Relaxed structures from a DFT study of interstitial F at the coincidence interface of Si-terminated CoSi2(111) with N-terminated wurtzite AlN(000-1)

They can include metastable forms and reference structures, such as a clean host or a free molecule. Learned potentials proposed many of the starting structures, and made any amorphous part.

A slab (Al52Co36FN52Si72, net moment 7 μB), relaxed in r2SCAN with the first 53 atoms held:
213
Lattice="11.2757 0 0 -5.6379 9.765 0 0 0 33.66" pbc="T T F"
N 0.176 6.709 13.651
N 9.715 0.719 13.846
N 4.488 2.232 13.799
N 7.559 2.936 13.782
N -0.649 3.712 13.794
N 2.351 4.533 13.793
N 5.415 5.24 13.789
N -2.798 5.924 13.778
N 3.19 7.514 13.79
N 6.253 8.213 13.85
N -2.012 8.928 13.806
N 0.988 9.7 13.783
N 1.488 1.466 13.862
Al 6.229 1.706 14.346
Al 3.259 0.918 14.441
Al 9.303 2.517 14.44
Al 4.09 4 14.354
Al 7.144 4.7 14.353
Al -1.04 5.482 14.376
Al 1.856 6.281 14.371
Al 4.889 6.96 14.434
Al -0.272 8.388 14.364
Al 1.117 3.248 14.46
Al -3.301 7.631 14.463
Al 2.716 9.279 14.459
Al 0.179 0.21 14.569
Si 2.111 7.807 16.637
Si -1.71 7.852 16.642
Si 2.057 1.276 16.737
Si 9.616 1.294 16.721
Si 0.177 4.501 16.654
Si 5.817 7.832 16.716
Si 5.848 1.311 16.752
Si 3.943 4.515 16.758
Si 7.682 4.557 16.756
Co 0.189 6.721 16.759
Co 0.189 0.208 17.189
Co 3.943 0.233 17.203
Co 7.775 0.165 17.151
Co -1.701 3.445 17.211
Co 1.996 3.418 17.222
Co 3.966 6.725 17.178
Co -3.564 6.808 17.154
Co 5.824 3.458 17.36
Si -1.681 5.663 17.95
Si 2.048 5.628 17.963
Si 0.211 8.884 17.974
Si 7.712 2.344 18.084
Si 0.158 2.354 18.128
Si 3.924 2.384 18.12
Si 5.842 5.656 18.052
Si -3.567 8.929 18.094
Si 3.972 8.88 18.094
F 1.936 6.198 5.006
N 3.216 0.969 6.542
N 9.279 2.465 6.503
N 1.91 6.223 6.493
N 4.953 6.967 6.508
N -0.26 8.471 6.545
N 0.175 0.206 6.618
N 6.244 1.714 6.627
N 1.039 3.21 6.611
N 4.083 3.968 6.555
N 7.113 4.719 6.626
N -1.122 5.465 6.554
N -3.289 7.731 6.617
N 2.78 9.23 6.608
Al 9.704 0.782 6.946
Al 4.464 2.235 6.93
Al -0.75 3.72 6.894
Al 5.329 5.243 6.912
Al 0.109 6.74 6.918
Al 3.289 7.466 6.938
Al -1.949 9.019 6.911
Al 1 9.682 6.946
Al 1.531 1.44 6.965
Al 7.609 2.947 6.953
Al 2.395 4.44 6.955
Al -2.806 5.959 6.952
Al 6.203 8.173 6.951
N 9.73 0.688 8.893
N 1.467 1.466 8.904
N 4.523 2.202 8.91
N 7.544 2.968 8.905
N -0.667 3.695 8.881
N 2.336 4.478 8.882
N 5.396 5.22 8.903
N -2.875 5.973 8.893
N 0.208 6.713 8.877
N 3.196 7.474 8.872
N 6.259 8.242 8.898
N -2.011 8.96 8.89
N 1.063 9.745 8.89
Al -1.11 5.455 9.338
Al -0.26 8.472 9.343
Al 0.182 0.212 9.448
Al 3.212 0.95 9.395
Al 6.247 1.719 9.431
Al 9.299 2.457 9.38
Al 1.047 3.217 9.429
Al 4.09 3.967 9.379
Al 7.111 4.718 9.428
Al 1.917 6.223 9.427
Al 4.95 6.976 9.378
Al -3.297 7.723 9.43
Al 2.783 9.225 9.424
N 3.204 0.952 11.35
N 9.299 2.455 11.332
N 4.082 3.976 11.337
N -1.119 5.449 11.28
N 1.931 6.23 11.322
N 4.946 6.987 11.334
N -0.269 8.478 11.287
N 2.778 9.239 11.347
N 0.181 0.211 11.377
N 6.244 1.71 11.357
N 1.067 3.212 11.356
N 7.126 4.71 11.352
N -3.302 7.707 11.355
Al 0.172 6.718 11.767
Al 9.722 0.714 11.906
Al 1.483 1.46 11.915
Al 4.498 2.217 11.86
Al 7.564 2.951 11.859
Al -0.674 3.714 11.853
Al 2.352 4.486 11.868
Al 5.39 5.232 11.853
Al -2.831 5.955 11.854
Al 3.213 7.49 11.866
Al 6.249 8.221 11.909
Al -1.998 8.958 11.86
Al 1.026 9.71 11.856
Si 7.717 0.202 19.549
Si -3.569 6.734 19.539
Si 0.19 6.721 19.491
Si 3.955 6.72 19.546
Si 0.188 0.207 19.578
Si 3.945 0.217 19.566
Si -1.697 3.458 19.564
Si 2.055 3.458 19.577
Si 5.826 3.465 19.633
Co -1.668 5.65 20.227
Co 2.048 5.651 20.236
Co 0.193 8.866 20.238
Co 7.715 2.363 20.342
Co 5.834 5.652 20.324
Co -3.566 8.893 20.34
Co 3.948 8.885 20.337
Co 0.181 2.375 20.362
Co 3.935 2.376 20.364
Si 2.064 1.292 21.113
Si 5.828 1.271 21.08
Si 9.584 1.286 21.109
Si 0.188 4.559 21.082
Si 3.935 4.568 21.071
Si 7.727 4.56 21.065
Si -1.681 7.802 21.081
Si 2.066 7.8 21.084
Si 5.831 7.806 21.099
Si 7.717 2.376 22.643
Si -1.676 5.64 22.571
Si 2.069 5.639 22.577
Si 5.836 5.638 22.631
Si -3.557 8.889 22.646
Si 0.199 8.881 22.578
Si 3.955 8.886 22.645
Si 0.196 2.381 22.661
Si 3.953 2.377 22.658
Co 2.075 1.294 23.409
Co 5.835 1.279 23.376
Co 9.592 1.289 23.405
Co 0.196 4.562 23.372
Co 3.945 4.56 23.369
Co 7.726 4.555 23.363
Co -1.672 7.799 23.372
Co 2.068 7.799 23.374
Co 5.838 7.804 23.396
Si 5.836 3.466 24.138
Si 0.196 0.206 24.169
Si 3.959 0.199 24.159
Si 7.709 0.198 24.16
Si -1.678 3.472 24.153
Si 2.071 3.475 24.158
Si -3.551 6.719 24.153
Si 0.197 6.72 24.163
Si 3.949 6.722 24.154
Si 2.079 1.293 25.706
Si 5.837 1.288 25.679
Si 9.596 1.292 25.703
Si 0.199 4.554 25.677
Si 3.954 4.552 25.674
Si 7.72 4.551 25.669
Si -1.676 7.802 25.676
Si 2.074 7.802 25.678
Si 5.838 7.804 25.697
Co 3.961 0.207 26.448
Co 7.715 0.207 26.448
Co -1.68 3.466 26.441
Co 2.079 3.467 26.446
Co 5.838 3.465 26.426
Co -3.557 6.717 26.442
Co 3.958 6.718 26.442
Co 0.2 0.208 26.455
Co 0.2 6.719 26.455
Si 0.198 2.385 27.1
Si 3.964 2.382 27.089
Si 7.713 2.383 27.088
Si -1.68 5.633 27.103
Si 2.08 5.635 27.106
Si 5.839 5.628 27.086
Si -3.553 8.883 27.102
Si 0.201 8.886 27.108
Si 3.954 8.884 27.102

A slab (Al52Co36FN52Si72, net moment 3 μB), relaxed in r2SCAN with the first 53 atoms held:
213
Lattice="11.2757 0 0 -5.6379 9.765 0 0 0 33.66" pbc="T T F"
N 0.176 6.709 13.651
N 9.715 0.719 13.846
N 4.488 2.232 13.799
N 7.559 2.936 13.782
N -0.649 3.712 13.794
N 2.351 4.533 13.793
N 5.415 5.24 13.789
N -2.798 5.924 13.778
N 3.19 7.514 13.79
N 6.253 8.213 13.85
N -2.012 8.928 13.806
N 0.988 9.7 13.783
N 1.488 1.466 13.862
Al 6.229 1.706 14.346
Al 3.259 0.918 14.441
Al 9.303 2.517 14.44
Al 4.09 4 14.354
Al 7.144 4.7 14.353
Al -1.04 5.482 14.376
Al 1.856 6.281 14.371
Al 4.889 6.96 14.434
Al -0.272 8.388 14.364
Al 1.117 3.248 14.46
Al -3.301 7.631 14.463
Al 2.716 9.279 14.459
Al 0.179 0.21 14.569
Si 2.111 7.807 16.637
Si -1.71 7.852 16.642
Si 2.057 1.276 16.737
Si 9.616 1.294 16.721
Si 0.177 4.501 16.654
Si 5.817 7.832 16.716
Si 5.848 1.311 16.752
Si 3.943 4.515 16.758
Si 7.682 4.557 16.756
Co 0.189 6.721 16.759
Co 0.189 0.208 17.189
Co 3.943 0.233 17.203
Co 7.775 0.165 17.151
Co -1.701 3.445 17.211
Co 1.996 3.418 17.222
Co 3.966 6.725 17.178
Co -3.564 6.808 17.154
Co 5.824 3.458 17.36
Si -1.681 5.663 17.95
Si 2.048 5.628 17.963
Si 0.211 8.884 17.974
Si 7.712 2.344 18.084
Si 0.158 2.354 18.128
Si 3.924 2.384 18.12
Si 5.842 5.656 18.052
Si -3.567 8.929 18.094
Si 3.972 8.88 18.094
N 7.284 4.955 4.345
N 7.508 5.254 5.375
N -1.072 5.477 6.447
N 0.213 0.214 6.496
N 6.214 1.679 6.52
N 9.299 2.485 6.476
N 4.079 3.952 6.497
N 4.997 6.981 6.479
F -3.271 7.714 6.506
N -0.273 8.433 6.528
N 3.208 0.99 6.557
N 1.031 3.206 6.627
N 1.965 6.217 6.611
N 2.796 9.265 6.612
Al 9.817 0.779 6.884
Al 1.491 1.407 6.938
Al 4.519 2.235 6.891
Al -0.746 3.735 6.904
Al 2.386 4.439 6.934
Al 0.202 6.726 6.894
Al 3.271 7.482 6.918
Al 0.974 9.703 6.894
Al 7.641 2.542 7.049
Al -2.581 6.108 7.002
Al 6.068 8.306 6.999
Al -1.823 9.154 6.987
Al 5.013 5.315 7.06
N -2.905 5.981 8.796
N 9.716 0.706 8.885
N 1.47 1.48 8.915
N 4.508 2.201 8.928
N 7.553 2.984 8.878
N -0.671 3.71 8.881
N 2.346 4.462 8.898
N 5.398 5.218 8.892
N 0.19 6.706 8.892
N 3.234 7.489 8.882
N 6.274 8.226 8.888
N -2.022 8.946 8.873
N 1.066 9.719 8.889
Al -0.248 8.465 9.349
Al 0.177 0.23 9.405
Al 3.198 0.966 9.396
Al 6.227 1.697 9.392
Al 9.318 2.459 9.396
Al 1.051 3.216 9.43
Al 4.073 3.933 9.408
Al 7.109 4.706 9.427
Al -1.095 5.448 9.365
Al 1.926 6.224 9.376
Al 4.961 6.994 9.426
Al 2.785 9.237 9.42
Al -3.309 7.74 9.461
N 6.249 1.713 11.34
N 9.299 2.461 11.336
N 4.088 3.98 11.348
N 7.13 4.715 11.332
N -1.135 5.454 11.279
N 1.932 6.233 11.302
N 4.954 6.983 11.347
N -0.275 8.479 11.29
N 2.781 9.239 11.35
N 0.18 0.207 11.36
N 3.203 0.945 11.354
N 1.062 3.217 11.362
N -3.3 7.699 11.354
Al 0.179 6.721 11.761
Al 1.028 9.712 11.848
Al 9.725 0.712 11.901
Al 1.479 1.459 11.908
Al 4.502 2.211 11.854
Al 7.563 2.945 11.861
Al -0.674 3.714 11.861
Al 2.349 4.493 11.864
Al 5.391 5.23 11.87
Al -2.834 5.954 11.877
Al 3.206 7.491 11.864
Al 6.247 8.231 11.918
Al -1.993 8.961 11.872
Si 7.716 0.202 19.549
Si -3.57 6.734 19.539
Si 0.19 6.722 19.492
Si 3.954 6.72 19.546
Si 0.188 0.207 19.579
Si 3.945 0.217 19.566
Si -1.698 3.458 19.564
Si 2.054 3.458 19.577
Si 5.826 3.465 19.633
Co -1.668 5.65 20.227
Co 2.048 5.651 20.236
Co 0.193 8.866 20.238
Co 7.715 2.363 20.342
Co 5.833 5.652 20.324
Co -3.567 8.893 20.34
Co 3.947 8.885 20.337
Co 0.18 2.375 20.362
Co 3.935 2.376 20.364
Si 2.064 1.292 21.113
Si 5.828 1.271 21.08
Si 9.584 1.286 21.109
Si 0.188 4.559 21.082
Si 3.934 4.568 21.072
Si 7.727 4.56 21.066
Si -1.682 7.802 21.082
Si 2.066 7.8 21.084
Si 5.83 7.806 21.099
Si 7.716 2.376 22.643
Si -1.677 5.64 22.57
Si 2.069 5.639 22.577
Si 5.835 5.638 22.631
Si -3.557 8.889 22.646
Si 0.198 8.881 22.578
Si 3.954 8.886 22.645
Si 0.195 2.381 22.661
Si 3.953 2.378 22.658
Co 2.074 1.294 23.409
Co 5.835 1.279 23.376
Co 9.591 1.29 23.405
Co 0.196 4.562 23.372
Co 3.945 4.56 23.369
Co 7.726 4.556 23.363
Co -1.673 7.799 23.372
Co 2.068 7.799 23.375
Co 5.837 7.805 23.397
Si 5.836 3.466 24.138
Si 0.196 0.206 24.169
Si 3.959 0.199 24.159
Si 7.709 0.198 24.16
Si -1.679 3.472 24.153
Si 2.071 3.475 24.158
Si -3.551 6.719 24.153
Si 0.197 6.72 24.163
Si 3.948 6.722 24.154
Si 2.078 1.293 25.706
Si 5.837 1.288 25.679
Si 9.595 1.292 25.703
Si 0.198 4.554 25.677
Si 3.953 4.552 25.674
Si 7.719 4.552 25.669
Si -1.676 7.802 25.676
Si 2.074 7.802 25.678
Si 5.837 7.804 25.697
Co 3.96 0.207 26.448
Co 7.715 0.208 26.448
Co -1.681 3.466 26.441
Co 2.079 3.467 26.446
Co 5.837 3.465 26.426
Co -3.557 6.717 26.442
Co 3.957 6.718 26.442
Co 0.2 0.208 26.455
Co 0.2 6.719 26.456
Si 0.198 2.386 27.1
Si 3.963 2.382 27.089
Si 7.712 2.383 27.088
Si -1.68 5.633 27.104
Si 2.079 5.635 27.106
Si 5.838 5.629 27.087
Si -3.554 8.883 27.102
Si 0.2 8.886 27.109
Si 3.953 8.884 27.103

A slab (Al52Co36N52Si72, net moment 4 μB), relaxed in r2SCAN with the first 53 atoms held:
212
Lattice="11.2757 0 0 -5.6379 9.765 0 0 0 33.66" pbc="T T F"
N 0.176 6.709 13.651
N 9.715 0.719 13.846
N 4.488 2.232 13.799
N 7.559 2.936 13.782
N -0.649 3.712 13.794
N 2.351 4.533 13.793
N 5.415 5.24 13.789
N -2.798 5.924 13.778
N 3.19 7.514 13.79
N 6.253 8.213 13.85
N -2.012 8.928 13.806
N 0.988 9.7 13.783
N 1.488 1.466 13.862
Al 6.229 1.706 14.346
Al 3.259 0.918 14.441
Al 9.303 2.517 14.44
Al 4.09 4 14.354
Al 7.144 4.7 14.353
Al -1.04 5.482 14.376
Al 1.856 6.281 14.371
Al 4.889 6.96 14.434
Al -0.272 8.388 14.364
Al 1.117 3.248 14.46
Al -3.301 7.631 14.463
Al 2.716 9.279 14.459
Al 0.179 0.21 14.569
Si 2.111 7.807 16.637
Si -1.71 7.852 16.642
Si 2.057 1.276 16.737
Si 9.616 1.294 16.721
Si 0.177 4.501 16.654
Si 5.817 7.832 16.716
Si 5.848 1.311 16.752
Si 3.943 4.515 16.758
Si 7.682 4.557 16.756
Co 0.189 6.721 16.759
Co 0.189 0.208 17.189
Co 3.943 0.233 17.203
Co 7.775 0.165 17.151
Co -1.701 3.445 17.211
Co 1.996 3.418 17.222
Co 3.966 6.725 17.178
Co -3.564 6.808 17.154
Co 5.824 3.458 17.36
Si -1.681 5.663 17.95
Si 2.048 5.628 17.963
Si 0.211 8.884 17.974
Si 7.712 2.344 18.084
Si 0.158 2.354 18.128
Si 3.924 2.384 18.12
Si 5.842 5.656 18.052
Si -3.567 8.929 18.094
Si 3.972 8.88 18.094
N 7.033 4.629 4.149
N 6.988 4.637 5.243
N 0.21 0.203 6.504
N 6.212 1.679 6.528
N 9.296 2.468 6.477
N 4.072 3.951 6.501
N -1.119 5.484 6.478
N 4.973 6.973 6.47
N -0.271 8.429 6.533
N 3.2 0.995 6.551
N 1.012 3.208 6.63
N 1.946 6.205 6.606
N 2.791 9.25 6.611
Al 9.806 0.768 6.885
Al 1.485 1.404 6.939
Al 4.513 2.234 6.886
Al -0.772 3.738 6.904
Al 2.381 4.431 6.937
Al 0.189 6.715 6.893
Al 3.255 7.467 6.919
Al 0.98 9.709 6.899
Al 7.633 2.582 7.024
Al 5.058 5.299 7.023
Al 6.036 8.291 7.009
Al -1.806 9.18 6.999
Al -2.551 6.285 7.064
N 9.712 0.702 8.885
N 1.465 1.479 8.916
N 4.508 2.201 8.925
N 7.553 2.991 8.867
N -0.673 3.707 8.882
N 2.344 4.46 8.899
N 5.409 5.215 8.873
N -2.886 5.995 8.855
N 0.193 6.703 8.893
N 3.23 7.482 8.881
N 6.266 8.223 8.894
N -2.021 8.949 8.882
N 1.065 9.717 8.888
Al 0.172 0.232 9.406
Al 3.194 0.976 9.396
Al 6.231 1.702 9.382
Al 9.311 2.458 9.388
Al 1.048 3.215 9.43
Al 4.079 3.937 9.395
Al 7.116 4.712 9.427
Al -1.091 5.444 9.373
Al 1.926 6.219 9.381
Al 4.957 6.98 9.421
Al -0.242 8.46 9.354
Al 2.784 9.233 9.42
Al -3.314 7.746 9.469
N 6.25 1.713 11.335
N 9.297 2.46 11.333
N 4.09 3.982 11.341
N 7.129 4.715 11.334
N -1.13 5.452 11.287
N 1.933 6.232 11.305
N 4.953 6.981 11.344
N -0.276 8.479 11.291
N 2.78 9.237 11.35
N 0.179 0.207 11.36
N 3.203 0.946 11.353
N 1.062 3.215 11.362
N -3.303 7.707 11.362
Al 0.18 6.72 11.764
Al 1.028 9.714 11.847
Al 9.723 0.712 11.9
Al 1.479 1.459 11.907
Al 4.504 2.213 11.85
Al 7.563 2.946 11.86
Al -0.674 3.712 11.861
Al 2.35 4.491 11.862
Al 5.391 5.229 11.87
Al -2.833 5.956 11.873
Al 3.207 7.489 11.864
Al 6.244 8.231 11.919
Al -1.994 8.963 11.874
Si 7.716 0.202 19.549
Si -3.57 6.734 19.539
Si 0.19 6.722 19.491
Si 3.954 6.72 19.546
Si 0.188 0.207 19.578
Si 3.945 0.217 19.566
Si -1.698 3.458 19.564
Si 2.054 3.458 19.577
Si 5.826 3.465 19.633
Co -1.668 5.65 20.227
Co 2.048 5.651 20.236
Co 0.193 8.866 20.238
Co 7.715 2.363 20.342
Co 5.833 5.652 20.324
Co -3.567 8.893 20.34
Co 3.947 8.885 20.337
Co 0.18 2.375 20.362
Co 3.935 2.376 20.364
Si 2.064 1.292 21.113
Si 5.828 1.271 21.08
Si 9.584 1.286 21.109
Si 0.188 4.559 21.082
Si 3.934 4.568 21.071
Si 7.727 4.56 21.065
Si -1.682 7.802 21.082
Si 2.066 7.8 21.084
Si 5.83 7.806 21.099
Si 7.716 2.376 22.643
Si -1.677 5.64 22.57
Si 2.068 5.639 22.577
Si 5.835 5.638 22.631
Si -3.557 8.889 22.646
Si 0.198 8.881 22.578
Si 3.954 8.886 22.645
Si 0.195 2.381 22.661
Si 3.953 2.378 22.658
Co 2.074 1.294 23.409
Co 5.835 1.279 23.376
Co 9.591 1.29 23.405
Co 0.196 4.562 23.372
Co 3.945 4.56 23.369
Co 7.726 4.556 23.363
Co -1.673 7.799 23.372
Co 2.068 7.799 23.375
Co 5.837 7.805 23.397
Si 5.836 3.466 24.138
Si 0.196 0.206 24.169
Si 3.959 0.199 24.159
Si 7.709 0.198 24.16
Si -1.679 3.472 24.153
Si 2.071 3.475 24.158
Si -3.551 6.719 24.153
Si 0.197 6.72 24.163
Si 3.948 6.722 24.154
Si 2.078 1.293 25.706
Si 5.837 1.288 25.679
Si 9.595 1.292 25.703
Si 0.198 4.554 25.677
Si 3.953 4.552 25.674
Si 7.719 4.552 25.669
Si -1.676 7.802 25.676
Si 2.074 7.802 25.678
Si 5.837 7.804 25.697
Co 3.96 0.207 26.448
Co 7.715 0.208 26.448
Co -1.681 3.466 26.441
Co 2.079 3.467 26.446
Co 5.837 3.465 26.426
Co -3.557 6.717 26.442
Co 3.957 6.718 26.442
Co 0.199 0.208 26.455
Co 0.199 6.719 26.456
Si 0.198 2.386 27.1
Si 3.963 2.382 27.089
Si 7.712 2.383 27.088
Si -1.681 5.633 27.104
Si 2.079 5.635 27.106
Si 5.838 5.629 27.087
Si -3.554 8.883 27.102
Si 0.2 8.886 27.109
Si 3.953 8.884 27.102

A slab (Al52Co36FN52Si72, net moment 8.9 μB), relaxed in r2SCAN with the first 53 atoms held:
213
Lattice="11.2757 0 0 -5.6379 9.765 0 0 0 33.66" pbc="T T F"
N 0.176 6.709 13.651
N 9.715 0.719 13.846
N 4.488 2.232 13.799
N 7.559 2.936 13.782
N -0.649 3.712 13.794
N 2.351 4.533 13.793
N 5.415 5.24 13.789
N -2.798 5.924 13.778
N 3.19 7.514 13.79
N 6.253 8.213 13.85
N -2.012 8.928 13.806
N 0.988 9.7 13.783
N 1.488 1.466 13.862
Al 6.229 1.706 14.346
Al 3.259 0.918 14.441
Al 9.303 2.517 14.44
Al 4.09 4 14.354
Al 7.144 4.7 14.353
Al -1.04 5.482 14.376
Al 1.856 6.281 14.371
Al 4.889 6.96 14.434
Al -0.272 8.388 14.364
Al 1.117 3.248 14.46
Al -3.301 7.631 14.463
Al 2.716 9.279 14.459
Al 0.179 0.21 14.569
Si 2.111 7.807 16.637
Si -1.71 7.852 16.642
Si 2.057 1.276 16.737
Si 9.616 1.294 16.721
Si 0.177 4.501 16.654
Si 5.817 7.832 16.716
Si 5.848 1.311 16.752
Si 3.943 4.515 16.758
Si 7.682 4.557 16.756
Co 0.189 6.721 16.759
Co 0.189 0.208 17.189
Co 3.943 0.233 17.203
Co 7.775 0.165 17.151
Co -1.701 3.445 17.211
Co 1.996 3.418 17.222
Co 3.966 6.725 17.178
Co -3.564 6.808 17.154
Co 5.824 3.458 17.36
Si -1.681 5.663 17.95
Si 2.048 5.628 17.963
Si 0.211 8.884 17.974
Si 7.712 2.344 18.084
Si 0.158 2.354 18.128
Si 3.924 2.384 18.12
Si 5.842 5.656 18.052
Si -3.567 8.929 18.094
Si 3.972 8.88 18.094
F -0.667 3.71 4.238
Al -0.685 3.712 5.903
N 3.206 0.978 6.525
N 9.31 2.485 6.519
N 1.021 3.218 6.515
N 7.115 4.713 6.542
N -1.108 5.441 6.51
N 4.954 6.968 6.541
N 0.183 0.209 6.625
N 6.266 1.714 6.63
N 4.074 3.968 6.625
N 1.915 6.237 6.617
N -3.274 7.713 6.615
N -0.26 8.473 6.559
N 2.793 9.243 6.551
Al 5.426 5.252 6.917
Al -2.873 5.907 6.943
Al 0.15 6.754 6.948
Al 3.264 7.515 6.911
Al -1.96 9.029 6.904
Al 1.062 9.672 6.917
Al 9.693 0.714 6.965
Al 1.523 1.468 6.958
Al 4.479 2.173 6.961
Al 7.569 3.024 6.961
Al 2.315 4.464 6.979
Al 6.222 8.181 6.957
N 9.739 0.712 8.898
N 1.467 1.463 8.898
N 4.523 2.222 8.91
N 7.563 2.943 8.903
N 2.352 4.459 8.892
N 5.372 5.212 8.903
N -2.849 5.982 8.883
N 0.186 6.705 8.884
N 3.205 7.474 8.885
N 6.258 8.236 8.9
N -2.013 8.968 8.885
N 1.042 9.743 8.889
N -0.684 3.706 8.991
Al -0.267 8.48 9.347
Al 0.184 0.215 9.448
Al 3.206 0.955 9.391
Al 6.253 1.712 9.431
Al 9.299 2.456 9.414
Al 1.042 3.206 9.413
Al 4.092 3.97 9.434
Al 7.12 4.713 9.372
Al -1.121 5.455 9.379
Al 1.923 6.224 9.402
Al 4.943 6.973 9.385
Al -3.29 7.723 9.426
Al 2.778 9.232 9.383
N 3.206 0.953 11.346
N 7.126 4.71 11.326
N -1.12 5.454 11.304
N 1.928 6.227 11.309
N 4.949 6.986 11.338
N -0.271 8.477 11.289
N 2.777 9.241 11.331
N 0.182 0.21 11.377
N 6.24 1.712 11.357
N 9.296 2.453 11.355
N 1.072 3.209 11.355
N 4.082 3.975 11.359
N -3.303 7.708 11.352
Al -0.671 3.712 11.849
Al 0.176 6.721 11.771
Al 1.029 9.71 11.849
Al 9.72 0.708 11.906
Al 1.484 1.459 11.914
Al 4.499 2.212 11.87
Al 7.56 2.956 11.857
Al 2.346 4.488 11.872
Al 5.397 5.234 11.854
Al -2.838 5.954 11.853
Al 3.21 7.492 11.853
Al 6.249 8.222 11.908
Al -1.998 8.957 11.861
Si 7.716 0.202 19.549
Si -3.569 6.734 19.539
Si 0.19 6.722 19.49
Si 3.954 6.72 19.546
Si 0.188 0.207 19.578
Si 3.945 0.217 19.566
Si -1.698 3.459 19.564
Si 2.054 3.458 19.577
Si 5.826 3.465 19.633
Co -1.668 5.651 20.227
Co 2.048 5.651 20.236
Co 0.193 8.866 20.238
Co 7.715 2.363 20.342
Co 5.833 5.652 20.324
Co -3.567 8.893 20.34
Co 3.947 8.885 20.337
Co 0.181 2.375 20.362
Co 3.935 2.376 20.364
Si 2.064 1.292 21.113
Si 5.828 1.271 21.08
Si 9.584 1.286 21.109
Si 0.188 4.559 21.082
Si 3.934 4.569 21.071
Si 7.727 4.56 21.065
Si -1.682 7.802 21.081
Si 2.066 7.8 21.084
Si 5.83 7.806 21.099
Si 7.716 2.376 22.643
Si -1.677 5.64 22.571
Si 2.069 5.639 22.577
Si 5.836 5.638 22.631
Si -3.557 8.889 22.646
Si 0.198 8.881 22.578
Si 3.954 8.886 22.645
Si 0.195 2.381 22.661
Si 3.953 2.378 22.658
Co 2.074 1.294 23.409
Co 5.835 1.279 23.376
Co 9.592 1.29 23.405
Co 0.196 4.562 23.372
Co 3.945 4.56 23.368
Co 7.726 4.556 23.362
Co -1.673 7.799 23.372
Co 2.068 7.799 23.374
Co 5.837 7.805 23.396
Si 5.836 3.466 24.138
Si 0.196 0.206 24.169
Si 3.959 0.199 24.159
Si 7.709 0.198 24.16
Si -1.679 3.472 24.153
Si 2.071 3.475 24.157
Si -3.551 6.719 24.153
Si 0.197 6.72 24.163
Si 3.949 6.722 24.154
Si 2.078 1.293 25.706
Si 5.837 1.288 25.679
Si 9.595 1.292 25.703
Si 0.198 4.554 25.677
Si 3.953 4.552 25.674
Si 7.72 4.552 25.669
Si -1.676 7.802 25.676
Si 2.074 7.802 25.678
Si 5.837 7.804 25.697
Co 3.96 0.207 26.448
Co 7.715 0.208 26.448
Co -1.681 3.466 26.441
Co 2.079 3.467 26.446
Co 5.838 3.465 26.426
Co -3.557 6.717 26.442
Co 3.957 6.718 26.442
Co 0.2 0.208 26.455
Co 0.2 6.719 26.455
Si 0.198 2.386 27.1
Si 3.963 2.382 27.089
Si 7.712 2.383 27.088
Si -1.68 5.633 27.103
Si 2.079 5.635 27.105
Si 5.838 5.629 27.086
Si -3.554 8.883 27.102
Si 0.2 8.886 27.108
Si 3.953 8.884 27.102
